Relaxed structures from a DFT study of Ir(acac)3 adsorbed on Ir(111) precovered with 7.4 Si per nm²

They can include metastable forms and reference structures, such as a clean host or a free molecule. Learned potentials proposed many of the starting structures, and made any amorphous part.

A slab (Ir150Si12), relaxed in rev-vdW-DF2 with the first 100 atoms held:
162
Lattice="13.643 0 0 -6.8215 11.8152 0 0 0 27.5" pbc="T T F"
Ir 1.364 0.788 6
Ir 4.093 0.788 6
Ir 6.821 0.788 6
Ir 9.55 0.788 6
Ir 12.279 0.788 6
Ir 0 3.151 6
Ir 2.729 3.151 6
Ir 5.457 3.151 6
Ir 8.186 3.151 6
Ir 10.914 3.151 6
Ir -1.364 5.514 6
Ir 1.364 5.514 6
Ir 4.093 5.514 6
Ir 6.822 5.514 6
Ir 9.55 5.514 6
Ir -2.729 7.877 6
Ir 0 7.877 6
Ir 2.729 7.877 6
Ir 5.457 7.877 6
Ir 8.186 7.877 6
Ir -4.093 10.24 6
Ir -1.364 10.24 6
Ir 1.364 10.24 6
Ir 4.093 10.24 6
Ir 6.822 10.24 6
Ir 0 0 8.228
Ir 2.729 0 8.228
Ir 5.457 0 8.228
Ir 8.186 0 8.228
Ir 10.914 0 8.228
Ir -1.364 2.363 8.228
Ir 1.364 2.363 8.228
Ir 4.093 2.363 8.228
Ir 6.822 2.363 8.228
Ir 9.55 2.363 8.228
Ir -2.729 4.726 8.228
Ir 0 4.726 8.228
Ir 2.729 4.726 8.228
Ir 5.457 4.726 8.228
Ir 8.186 4.726 8.228
Ir -4.093 7.089 8.228
Ir -1.364 7.089 8.228
Ir 1.364 7.089 8.228
Ir 4.093 7.089 8.228
Ir 6.821 7.089 8.228
Ir -5.457 9.452 8.228
Ir -2.729 9.452 8.228
Ir 0 9.452 8.228
Ir 2.729 9.452 8.228
Ir 5.457 9.452 8.228
Ir 0 1.575 10.456
Ir 2.729 1.575 10.456
Ir 5.457 1.575 10.456
Ir 8.186 1.575 10.456
Ir 10.914 1.575 10.456
Ir -1.364 3.938 10.456
Ir 1.364 3.938 10.456
Ir 4.093 3.938 10.456
Ir 6.822 3.938 10.456
Ir 9.55 3.938 10.456
Ir -2.729 6.301 10.456
Ir 0 6.301 10.456
Ir 2.729 6.301 10.456
Ir 5.457 6.301 10.456
Ir 8.186 6.301 10.456
Ir -4.093 8.665 10.456
Ir -1.364 8.665 10.456
Ir 1.364 8.665 10.456
Ir 4.093 8.665 10.456
Ir 6.821 8.665 10.456
Ir -5.457 11.027 10.456
Ir -2.729 11.027 10.456
Ir 0 11.027 10.456
Ir 2.729 11.027 10.456
Ir 5.457 11.027 10.456
Ir 1.364 0.788 12.684
Ir 4.093 0.788 12.684
Ir 6.821 0.788 12.684
Ir 9.55 0.788 12.684
Ir 12.279 0.788 12.684
Ir 0 3.151 12.684
Ir 2.729 3.151 12.684
Ir 5.457 3.151 12.684
Ir 8.186 3.151 12.684
Ir 10.914 3.151 12.684
Ir -1.364 5.514 12.684
Ir 1.364 5.514 12.684
Ir 4.093 5.514 12.684
Ir 6.822 5.514 12.684
Ir 9.55 5.514 12.684
Ir -2.729 7.877 12.684
Ir 0 7.877 12.684
Ir 2.729 7.877 12.684
Ir 5.457 7.877 12.684
Ir 8.186 7.877 12.684
Ir -4.093 10.24 12.684
Ir -1.364 10.24 12.684
Ir 1.364 10.24 12.684
Ir 4.093 10.24 12.684
Ir 6.822 10.24 12.684
Ir 2.731 0.004 14.886
Ir 8.183 0.004 14.907
Ir 10.922 0.001 14.89
Ir 13.637 0 14.91
Ir 1.37 2.364 14.883
Ir 4.082 2.359 14.907
Ir 6.821 2.36 14.884
Ir 9.551 2.365 14.887
Ir 12.27 2.354 14.906
Ir -2.728 4.727 14.91
Ir -0.002 4.727 14.892
Ir 2.729 4.722 14.908
Ir 5.465 4.727 14.886
Ir 8.178 4.728 14.904
Ir -4.084 7.09 14.885
Ir -1.36 7.083 14.904
Ir 1.373 7.084 14.902
Ir 4.094 7.088 14.896
Ir 6.82 7.088 14.904
Ir -2.731 9.445 14.897
Ir 0.005 9.458 14.887
Ir 2.721 9.454 14.9
Ir 5.461 9.453 14.897
Ir 8.184 9.453 14.895
Ir -1.365 11.813 14.907
Ir 2.693 1.559 17.113
Ir 8.191 1.605 17.128
Ir 10.881 1.557 17.119
Ir 1.324 3.925 17.128
Ir 6.803 3.92 17.128
Ir 0.029 6.29 17.139
Ir 2.732 6.337 17.141
Ir 5.415 6.286 17.13
Ir 1.329 8.639 17.127
Ir 4.121 8.646 17.148
Ir -4.122 8.659 17.13
Ir 6.818 8.703 17.139
Ir -5.432 11.013 17.137
Ir 5.421 10.999 17.131
Ir 0.028 1.599 17.189
Ir 5.476 1.597 17.187
Ir -1.341 3.946 17.186
Ir 9.538 3.916 17.18
Ir 4.128 3.959 17.191
Ir -2.757 6.313 17.165
Ir 8.207 6.333 17.169
Ir -1.332 8.671 17.172
Ir -2.759 11.038 17.172
Ir -0.005 11.003 17.163
Ir 2.755 11.046 17.181
Si 2.599 4.798 18.943
Si 6.696 7.155 18.939
Si 2.714 9.316 18.939
Si 6.82 11.663 18.943
Si 8.227 0.12 18.994
Si 3.95 2.324 18.984
Si 12.176 2.261 18.987
Si -2.739 4.744 19.046
Si 8.069 4.71 18.994
Si -1.248 7.053 19.004
Si -2.827 9.386 18.996
Si -1.352 11.796 19.044

A slab (Ir150Si12), relaxed in rev-vdW-DF2 with the first 100 atoms held:
162
Lattice="13.643 0 0 -6.8215 11.8152 0 0 0 27.5" pbc="T T F"
Ir 1.364 0.788 6
Ir 4.093 0.788 6
Ir 6.821 0.788 6
Ir 9.55 0.788 6
Ir 12.279 0.788 6
Ir 0 3.151 6
Ir 2.729 3.151 6
Ir 5.457 3.151 6
Ir 8.186 3.151 6
Ir 10.914 3.151 6
Ir -1.364 5.514 6
Ir 1.364 5.514 6
Ir 4.093 5.514 6
Ir 6.822 5.514 6
Ir 9.55 5.514 6
Ir -2.729 7.877 6
Ir 0 7.877 6
Ir 2.729 7.877 6
Ir 5.457 7.877 6
Ir 8.186 7.877 6
Ir -4.093 10.24 6
Ir -1.364 10.24 6
Ir 1.364 10.24 6
Ir 4.093 10.24 6
Ir 6.822 10.24 6
Ir 0 0 8.228
Ir 2.729 0 8.228
Ir 5.457 0 8.228
Ir 8.186 0 8.228
Ir 10.914 0 8.228
Ir -1.364 2.363 8.228
Ir 1.364 2.363 8.228
Ir 4.093 2.363 8.228
Ir 6.822 2.363 8.228
Ir 9.55 2.363 8.228
Ir -2.729 4.726 8.228
Ir 0 4.726 8.228
Ir 2.729 4.726 8.228
Ir 5.457 4.726 8.228
Ir 8.186 4.726 8.228
Ir -4.093 7.089 8.228
Ir -1.364 7.089 8.228
Ir 1.364 7.089 8.228
Ir 4.093 7.089 8.228
Ir 6.821 7.089 8.228
Ir -5.457 9.452 8.228
Ir -2.729 9.452 8.228
Ir 0 9.452 8.228
Ir 2.729 9.452 8.228
Ir 5.457 9.452 8.228
Ir 0 1.575 10.456
Ir 2.729 1.575 10.456
Ir 5.457 1.575 10.456
Ir 8.186 1.575 10.456
Ir 10.914 1.575 10.456
Ir -1.364 3.938 10.456
Ir 1.364 3.938 10.456
Ir 4.093 3.938 10.456
Ir 6.822 3.938 10.456
Ir 9.55 3.938 10.456
Ir -2.729 6.301 10.456
Ir 0 6.301 10.456
Ir 2.729 6.301 10.456
Ir 5.457 6.301 10.456
Ir 8.186 6.301 10.456
Ir -4.093 8.665 10.456
Ir -1.364 8.665 10.456
Ir 1.364 8.665 10.456
Ir 4.093 8.665 10.456
Ir 6.821 8.665 10.456
Ir -5.457 11.027 10.456
Ir -2.729 11.027 10.456
Ir 0 11.027 10.456
Ir 2.729 11.027 10.456
Ir 5.457 11.027 10.456
Ir 1.364 0.788 12.684
Ir 4.093 0.788 12.684
Ir 6.821 0.788 12.684
Ir 9.55 0.788 12.684
Ir 12.279 0.788 12.684
Ir 0 3.151 12.684
Ir 2.729 3.151 12.684
Ir 5.457 3.151 12.684
Ir 8.186 3.151 12.684
Ir 10.914 3.151 12.684
Ir -1.364 5.514 12.684
Ir 1.364 5.514 12.684
Ir 4.093 5.514 12.684
Ir 6.822 5.514 12.684
Ir 9.55 5.514 12.684
Ir -2.729 7.877 12.684
Ir 0 7.877 12.684
Ir 2.729 7.877 12.684
Ir 5.457 7.877 12.684
Ir 8.186 7.877 12.684
Ir -4.093 10.24 12.684
Ir -1.364 10.24 12.684
Ir 1.364 10.24 12.684
Ir 4.093 10.24 12.684
Ir 6.822 10.24 12.684
Ir 1.373 7.102 14.849
Ir 1.365 2.374 14.907
Ir 4.1 2.354 14.893
Ir 6.82 2.362 14.926
Ir 9.55 2.361 14.881
Ir 12.278 2.359 14.886
Ir -2.724 4.736 14.913
Ir -0.003 4.725 14.912
Ir 2.727 4.731 14.888
Ir 5.463 4.729 14.922
Ir 8.196 4.714 14.877
Ir -1.372 7.086 14.913
Ir 4.095 7.084 14.915
Ir 6.827 7.093 14.885
Ir 9.542 7.096 14.893
Ir -5.452 9.449 14.916
Ir 2.725 9.45 14.912
Ir -2.721 9.451 14.896
Ir 0.007 9.459 14.894
Ir 5.449 9.464 14.886
Ir -6.813 11.814 14.88
Ir -4.104 11.806 14.901
Ir -1.365 11.808 14.874
Ir 1.364 11.814 14.905
Ir 4.098 11.813 14.883
Ir 5.451 1.581 17.136
Ir 8.21 1.598 17.143
Ir 10.894 1.567 17.131
Ir 9.55 3.917 17.129
Ir 1.371 3.958 17.14
Ir -2.722 6.287 17.137
Ir 0.026 6.306 17.145
Ir 2.695 6.28 17.134
Ir 5.448 6.301 17.13
Ir 1.33 8.623 17.125
Ir -1.33 8.666 17.148
Ir -5.491 11.024 17.117
Ir -0.043 11.023 17.122
Ir 5.462 11.05 17.112
Ir -0.013 1.546 17.154
Ir 2.737 1.583 17.192
Ir 4.097 3.948 17.18
Ir 6.817 3.925 17.219
Ir -1.377 3.972 17.215
Ir 8.181 6.319 17.168
Ir -4.106 8.639 17.195
Ir 4.085 8.645 17.18
Ir 6.826 8.647 17.202
Ir -2.702 11.046 17.168
Ir 2.746 11.05 17.167
Si 8.076 0.048 18.942
Si 12.188 2.304 18.984
Si 1.328 2.472 18.996
Si 5.437 3.053 19.026
Si 8.299 4.682 18.987
Si 4.083 5.648 18.98
Si -1.341 5.662 18.987
Si -2.614 9.408 18.993
Si 2.607 9.412 18.98
Si 5.446 9.593 18.984
Si -4.194 11.731 18.983
Si 8.19 7.852 19.069

A slab (Ir150Si12), relaxed in rev-vdW-DF2 with the first 100 atoms held:
162
Lattice="13.643 0 0 -6.8215 11.8152 0 0 0 27.5" pbc="T T F"
Ir 1.364 0.788 6
Ir 4.093 0.788 6
Ir 6.821 0.788 6
Ir 9.55 0.788 6
Ir 12.279 0.788 6
Ir 0 3.151 6
Ir 2.729 3.151 6
Ir 5.457 3.151 6
Ir 8.186 3.151 6
Ir 10.914 3.151 6
Ir -1.364 5.514 6
Ir 1.364 5.514 6
Ir 4.093 5.514 6
Ir 6.822 5.514 6
Ir 9.55 5.514 6
Ir -2.729 7.877 6
Ir 0 7.877 6
Ir 2.729 7.877 6
Ir 5.457 7.877 6
Ir 8.186 7.877 6
Ir -4.093 10.24 6
Ir -1.364 10.24 6
Ir 1.364 10.24 6
Ir 4.093 10.24 6
Ir 6.822 10.24 6
Ir 0 0 8.228
Ir 2.729 0 8.228
Ir 5.457 0 8.228
Ir 8.186 0 8.228
Ir 10.914 0 8.228
Ir -1.364 2.363 8.228
Ir 1.364 2.363 8.228
Ir 4.093 2.363 8.228
Ir 6.822 2.363 8.228
Ir 9.55 2.363 8.228
Ir -2.729 4.726 8.228
Ir 0 4.726 8.228
Ir 2.729 4.726 8.228
Ir 5.457 4.726 8.228
Ir 8.186 4.726 8.228
Ir -4.093 7.089 8.228
Ir -1.364 7.089 8.228
Ir 1.364 7.089 8.228
Ir 4.093 7.089 8.228
Ir 6.821 7.089 8.228
Ir -5.457 9.452 8.228
Ir -2.729 9.452 8.228
Ir 0 9.452 8.228
Ir 2.729 9.452 8.228
Ir 5.457 9.452 8.228
Ir 0 1.575 10.456
Ir 2.729 1.575 10.456
Ir 5.457 1.575 10.456
Ir 8.186 1.575 10.456
Ir 10.914 1.575 10.456
Ir -1.364 3.938 10.456
Ir 1.364 3.938 10.456
Ir 4.093 3.938 10.456
Ir 6.822 3.938 10.456
Ir 9.55 3.938 10.456
Ir -2.729 6.301 10.456
Ir 0 6.301 10.456
Ir 2.729 6.301 10.456
Ir 5.457 6.301 10.456
Ir 8.186 6.301 10.456
Ir -4.093 8.665 10.456
Ir -1.364 8.665 10.456
Ir 1.364 8.665 10.456
Ir 4.093 8.665 10.456
Ir 6.821 8.665 10.456
Ir -5.457 11.027 10.456
Ir -2.729 11.027 10.456
Ir 0 11.027 10.456
Ir 2.729 11.027 10.456
Ir 5.457 11.027 10.456
Ir 1.364 0.788 12.684
Ir 4.093 0.788 12.684
Ir 6.821 0.788 12.684
Ir 9.55 0.788 12.684
Ir 12.279 0.788 12.684
Ir 0 3.151 12.684
Ir 2.729 3.151 12.684
Ir 5.457 3.151 12.684
Ir 8.186 3.151 12.684
Ir 10.914 3.151 12.684
Ir -1.364 5.514 12.684
Ir 1.364 5.514 12.684
Ir 4.093 5.514 12.684
Ir 6.822 5.514 12.684
Ir 9.55 5.514 12.684
Ir -2.729 7.877 12.684
Ir 0 7.877 12.684
Ir 2.729 7.877 12.684
Ir 5.457 7.877 12.684
Ir 8.186 7.877 12.684
Ir -4.093 10.24 12.684
Ir -1.364 10.24 12.684
Ir 1.364 10.24 12.684
Ir 4.093 10.24 12.684
Ir 6.822 10.24 12.684
Ir 2.734 0.002 14.891
Ir 5.451 0.002 14.908
Ir 8.182 0.003 14.904
Ir 10.919 0 14.892
Ir 1.37 2.362 14.881
Ir 4.082 2.36 14.911
Ir 6.822 2.358 14.883
Ir 9.553 2.364 14.889
Ir 12.27 2.356 14.909
Ir -2.725 4.726 14.909
Ir -0.005 4.726 14.889
Ir 2.73 4.722 14.908
Ir 5.463 4.73 14.888
Ir 8.18 4.726 14.904
Ir -1.359 7.087 14.9
Ir 1.372 7.086 14.906
Ir 4.091 7.086 14.893
Ir 6.821 7.086 14.907
Ir 9.546 7.089 14.885
Ir -5.455 9.449 14.907
Ir 0.005 9.45 14.897
Ir -2.728 9.451 14.884
Ir 2.719 9.453 14.902
Ir 5.461 9.458 14.886
Ir 6.811 11.808 14.909
Ir 2.697 1.563 17.117
Ir 8.19 1.603 17.128
Ir 10.877 1.556 17.12
Ir 1.325 3.927 17.125
Ir 6.803 3.92 17.129
Ir 0.045 6.281 17.139
Ir 2.733 6.339 17.141
Ir 5.429 6.296 17.136
Ir 1.325 8.636 17.136
Ir 4.118 8.649 17.139
Ir -4.066 8.657 17.124
Ir -1.369 8.698 17.137
Ir -2.747 11.007 17.129
Ir 5.424 11.007 17.115
Ir 0.031 1.594 17.196
Ir 5.474 1.606 17.185
Ir 9.547 3.915 17.179
Ir -1.341 3.951 17.185
Ir 4.131 3.96 17.192
Ir -2.752 6.323 17.16
Ir 8.21 6.32 17.17
Ir 6.786 8.677 17.17
Ir -5.43 11.046 17.2
Ir -0.011 10.999 17.173
Ir 2.748 11.049 17.186
Si 2.606 4.797 18.941
Si -1.231 7.158 18.944
Si 2.718 9.321 18.938
Si 8.195 0.116 18.992
Si 3.968 2.32 18.986
Si 12.159 2.295 18.987
Si 8.082 4.674 19.001
Si -2.732 4.783 19.042
Si 6.718 7.057 18.999
Si -5.339 9.373 18.997
Si -1.445 11.748 18.994
Si 6.708 11.728 18.99

A slab (Ir150Si12), relaxed in rev-vdW-DF2 with the first 100 atoms held:
162
Lattice="13.643 0 0 -6.8215 11.8152 0 0 0 27.5" pbc="T T F"
Ir 1.364 0.788 6
Ir 4.093 0.788 6
Ir 6.821 0.788 6
Ir 9.55 0.788 6
Ir 12.279 0.788 6
Ir 0 3.151 6
Ir 2.729 3.151 6
Ir 5.457 3.151 6
Ir 8.186 3.151 6
Ir 10.914 3.151 6
Ir -1.364 5.514 6
Ir 1.364 5.514 6
Ir 4.093 5.514 6
Ir 6.822 5.514 6
Ir 9.55 5.514 6
Ir -2.729 7.877 6
Ir 0 7.877 6
Ir 2.729 7.877 6
Ir 5.457 7.877 6
Ir 8.186 7.877 6
Ir -4.093 10.24 6
Ir -1.364 10.24 6
Ir 1.364 10.24 6
Ir 4.093 10.24 6
Ir 6.822 10.24 6
Ir 0 0 8.228
Ir 2.729 0 8.228
Ir 5.457 0 8.228
Ir 8.186 0 8.228
Ir 10.914 0 8.228
Ir -1.364 2.363 8.228
Ir 1.364 2.363 8.228
Ir 4.093 2.363 8.228
Ir 6.822 2.363 8.228
Ir 9.55 2.363 8.228
Ir -2.729 4.726 8.228
Ir 0 4.726 8.228
Ir 2.729 4.726 8.228
Ir 5.457 4.726 8.228
Ir 8.186 4.726 8.228
Ir -4.093 7.089 8.228
Ir -1.364 7.089 8.228
Ir 1.364 7.089 8.228
Ir 4.093 7.089 8.228
Ir 6.821 7.089 8.228
Ir -5.457 9.452 8.228
Ir -2.729 9.452 8.228
Ir 0 9.452 8.228
Ir 2.729 9.452 8.228
Ir 5.457 9.452 8.228
Ir 0 1.575 10.456
Ir 2.729 1.575 10.456
Ir 5.457 1.575 10.456
Ir 8.186 1.575 10.456
Ir 10.914 1.575 10.456
Ir -1.364 3.938 10.456
Ir 1.364 3.938 10.456
Ir 4.093 3.938 10.456
Ir 6.822 3.938 10.456
Ir 9.55 3.938 10.456
Ir -2.729 6.301 10.456
Ir 0 6.301 10.456
Ir 2.729 6.301 10.456
Ir 5.457 6.301 10.456
Ir 8.186 6.301 10.456
Ir -4.093 8.665 10.456
Ir -1.364 8.665 10.456
Ir 1.364 8.665 10.456
Ir 4.093 8.665 10.456
Ir 6.821 8.665 10.456
Ir -5.457 11.027 10.456
Ir -2.729 11.027 10.456
Ir 0 11.027 10.456
Ir 2.729 11.027 10.456
Ir 5.457 11.027 10.456
Ir 1.364 0.788 12.684
Ir 4.093 0.788 12.684
Ir 6.821 0.788 12.684
Ir 9.55 0.788 12.684
Ir 12.279 0.788 12.684
Ir 0 3.151 12.684
Ir 2.729 3.151 12.684
Ir 5.457 3.151 12.684
Ir 8.186 3.151 12.684
Ir 10.914 3.151 12.684
Ir -1.364 5.514 12.684
Ir 1.364 5.514 12.684
Ir 4.093 5.514 12.684
Ir 6.822 5.514 12.684
Ir 9.55 5.514 12.684
Ir -2.729 7.877 12.684
Ir 0 7.877 12.684
Ir 2.729 7.877 12.684
Ir 5.457 7.877 12.684
Ir 8.186 7.877 12.684
Ir -4.093 10.24 12.684
Ir -1.364 10.24 12.684
Ir 1.364 10.24 12.684
Ir 4.093 10.24 12.684
Ir 6.822 10.24 12.684
Ir 2.734 0.003 14.878
Ir 10.913 0.002 14.922
Ir -1.354 2.364 14.896
Ir 1.364 2.362 14.888
Ir 4.094 2.359 14.902
Ir 6.812 2.372 14.895
Ir 9.552 2.353 14.896
Ir -2.722 4.733 14.889
Ir 0.012 4.724 14.912
Ir 2.724 4.722 14.895
Ir 5.468 4.721 14.865
Ir 8.184 4.726 14.929
Ir -4.088 7.088 14.921
Ir -1.356 7.091 14.87
Ir 1.379 7.081 14.917
Ir 4.092 7.099 14.893
Ir 6.817 7.092 14.887
Ir -5.455 9.447 14.888
Ir -2.722 9.447 14.906
Ir 2.732 9.441 14.901
Ir -0.004 9.456 14.883
Ir 5.461 9.453 14.894
Ir -1.36 11.81 14.909
Ir 1.366 11.811 14.89
Ir 6.813 11.811 14.899
Ir 2.691 1.556 17.116
Ir 8.187 1.585 17.144
Ir 1.403 3.915 17.124
Ir 6.804 3.922 17.137
Ir 4.105 3.993 17.137
Ir -2.726 6.294 17.13
Ir 2.777 6.271 17.133
Ir 5.411 6.269 17.129
Ir -1.337 8.629 17.121
Ir -4.13 8.669 17.148
Ir 4.123 8.653 17.132
Ir 6.822 8.699 17.129
Ir -5.429 11.011 17.136
Ir 0.009 11.011 17.124
Ir 5.431 10.99 17.137
Ir 0.025 1.586 17.154
Ir 5.473 1.573 17.19
Ir 10.905 1.572 17.202
Ir -1.381 3.938 17.176
Ir 9.544 3.957 17.17
Ir -0.037 6.321 17.199
Ir 8.199 6.309 17.223
Ir 1.324 8.681 17.18
Ir -2.766 11.036 17.164
Ir 2.717 11.049 17.227
Si 3.959 2.438 18.925
Si 6.675 7.156 18.925
Si -2.714 9.334 18.941
Si 6.825 11.678 18.94
Si -1.323 2.316 19.041
Si 8.093 3.22 19.021
Si 0.116 4.654 18.984
Si 9.644 5.586 19.029
Si 1.495 7.036 18.987
Si 2.84 9.382 18.991
Si -1.297 11.733 18.987
Si 9.524 0.841 19.075

A slab (C15H21Ir151O6Si12), relaxed in rev-vdW-DF2 with the first 100 atoms held:
205
Lattice="13.643 0 0 -6.8215 11.8152 0 0 0 35" pbc="T T F"
Ir 1.364 0.788 6
Ir 4.093 0.788 6
Ir 6.821 0.788 6
Ir 9.55 0.788 6
Ir 12.279 0.788 6
Ir 0 3.151 6
Ir 2.729 3.151 6
Ir 5.457 3.151 6
Ir 8.186 3.151 6
Ir 10.914 3.151 6
Ir -1.364 5.514 6
Ir 1.364 5.514 6
Ir 4.093 5.514 6
Ir 6.822 5.514 6
Ir 9.55 5.514 6
Ir -2.729 7.877 6
Ir 0 7.877 6
Ir 2.729 7.877 6
Ir 5.457 7.877 6
Ir 8.186 7.877 6
Ir -4.093 10.24 6
Ir -1.364 10.24 6
Ir 1.364 10.24 6
Ir 4.093 10.24 6
Ir 6.822 10.24 6
Ir 0 0 8.228
Ir 2.729 0 8.228
Ir 5.457 0 8.228
Ir 8.186 0 8.228
Ir 10.914 0 8.228
Ir -1.364 2.363 8.228
Ir 1.364 2.363 8.228
Ir 4.093 2.363 8.228
Ir 6.822 2.363 8.228
Ir 9.55 2.363 8.228
Ir -2.729 4.726 8.228
Ir 0 4.726 8.228
Ir 2.729 4.726 8.228
Ir 5.457 4.726 8.228
Ir 8.186 4.726 8.228
Ir -4.093 7.089 8.228
Ir -1.364 7.089 8.228
Ir 1.364 7.089 8.228
Ir 4.093 7.089 8.228
Ir 6.821 7.089 8.228
Ir -5.457 9.452 8.228
Ir -2.729 9.452 8.228
Ir 0 9.452 8.228
Ir 2.729 9.452 8.228
Ir 5.457 9.452 8.228
Ir 0 1.575 10.456
Ir 2.729 1.575 10.456
Ir 5.457 1.575 10.456
Ir 8.186 1.575 10.456
Ir 10.914 1.575 10.456
Ir -1.364 3.938 10.456
Ir 1.364 3.938 10.456
Ir 4.093 3.938 10.456
Ir 6.822 3.938 10.456
Ir 9.55 3.938 10.456
Ir -2.729 6.301 10.456
Ir 0 6.301 10.456
Ir 2.729 6.301 10.456
Ir 5.457 6.301 10.456
Ir 8.186 6.301 10.456
Ir -4.093 8.665 10.456
Ir -1.364 8.665 10.456
Ir 1.364 8.665 10.456
Ir 4.093 8.665 10.456
Ir 6.821 8.665 10.456
Ir -5.457 11.027 10.456
Ir -2.729 11.027 10.456
Ir 0 11.027 10.456
Ir 2.729 11.027 10.456
Ir 5.457 11.027 10.456
Ir 1.364 0.788 12.684
Ir 4.093 0.788 12.684
Ir 6.821 0.788 12.684
Ir 9.55 0.788 12.684
Ir 12.279 0.788 12.684
Ir 0 3.151 12.684
Ir 2.729 3.151 12.684
Ir 5.457 3.151 12.684
Ir 8.186 3.151 12.684
Ir 10.914 3.151 12.684
Ir -1.364 5.514 12.684
Ir 1.364 5.514 12.684
Ir 4.093 5.514 12.684
Ir 6.822 5.514 12.684
Ir 9.55 5.514 12.684
Ir -2.729 7.877 12.684
Ir 0 7.877 12.684
Ir 2.729 7.877 12.684
Ir 5.457 7.877 12.684
Ir 8.186 7.877 12.684
Ir -4.093 10.24 12.684
Ir -1.364 10.24 12.684
Ir 1.364 10.24 12.684
Ir 4.093 10.24 12.684
Ir 6.822 10.24 12.684
Ir 2.724 0.002 14.906
Ir 5.444 0 14.907
Ir 8.179 0.004 14.899
Ir 10.923 0.007 14.881
Ir 1.358 2.352 14.899
Ir 4.077 2.358 14.912
Ir 6.819 2.359 14.883
Ir 9.551 2.364 14.889
Ir 12.275 2.354 14.906
Ir -2.729 4.732 14.905
Ir -0.001 4.725 14.879
Ir 2.728 4.722 14.905
Ir 5.46 4.729 14.885
Ir 8.18 4.727 14.905
Ir -1.359 7.089 14.898
Ir 1.377 7.088 14.901
Ir 4.093 7.087 14.891
Ir 6.819 7.094 14.917
Ir 9.546 7.09 14.888
Ir -2.733 9.449 14.887
Ir 5.474 9.448 14.912
Ir -5.457 9.45 14.909
Ir 0.007 9.451 14.9
Ir 2.722 9.453 14.897
Ir 6.81 11.809 14.904
Ir 2.705 1.575 17.125
Ir 8.186 1.603 17.127
Ir 10.873 1.565 17.116
Ir 1.326 3.935 17.127
Ir 6.803 3.92 17.124
Ir -1.342 3.967 17.145
Ir 0.058 6.279 17.12
Ir 2.735 6.339 17.144
Ir 5.426 6.292 17.136
Ir -4.038 8.637 17.12
Ir 1.327 8.637 17.135
Ir 4.112 8.645 17.145
Ir -1.358 8.701 17.134
Ir -2.736 11.008 17.133
Ir 5.393 11.004 17.088
Ir 5.474 1.606 17.191
Ir 9.546 3.916 17.18
Ir 4.129 3.963 17.182
Ir -2.741 6.322 17.175
Ir 8.215 6.31 17.162
Ir -0.01 11.003 17.175
Ir -5.418 11.054 17.209
Ir 2.74 11.067 17.159
Ir 0.015 1.627 17.267
Ir 6.786 8.667 17.271
Si 2.609 4.791 18.944
Si -1.155 7.164 18.934
Si -5.257 9.424 18.907
Si 2.712 9.396 18.911
Si 6.683 11.702 18.864
Si 8.195 0.114 18.997
Si 3.987 2.346 18.987
Si 12.09 2.401 18.994
Si 8.081 4.652 19.005
Si -2.727 4.772 19.039
Si 6.701 6.97 19.012
Si -1.438 11.746 19.002
O 6.61 11.267 20.427
H -3.922 7.176 20.535
H -3.941 10.377 20.537
H 2.018 0.861 20.642
H 4.227 7.175 20.603
C -4.933 9.91 20.754
H -2.668 8.233 21.18
C -3.636 7.765 21.425
C -5.927 10.967 21.366
C 3.82 7.569 21.548
H 2.733 7.686 21.452
C 1.618 0.47 21.597
C -4.665 8.799 21.698
C 4.504 8.853 21.926
H 0.925 1.214 22.017
H 10.389 1.296 21.983
O 5.788 8.776 21.957
H 2.68 9.937 22.058
C 3.754 10.003 22.229
H 2.454 0.346 22.298
H 4.035 6.821 22.328
H -3.524 7.091 22.283
H 9.075 0.313 22.675
C 4.225 11.229 22.732
C 10.126 0.599 22.798
O 8.343 8.743 22.786
Ir 6.865 10.101 23.01
O 5.417 11.467 23.162
H 10.264 1.137 23.745
O -5.673 11.306 24.198
O 5.958 9.123 24.668
C -5.826 11.365 25.477
H 1.633 1.581 25.697
H 2.922 0.386 25.901
C 6.125 9.527 25.865
C 1.865 0.595 26.126
C 6.972 10.58 26.272
H 4.27 8.802 26.647
H 5.643 7.716 26.899
C 5.338 8.773 26.909
H 1.73 0.632 27.212
H 6.994 10.794 27.34
H 5.477 9.179 27.917
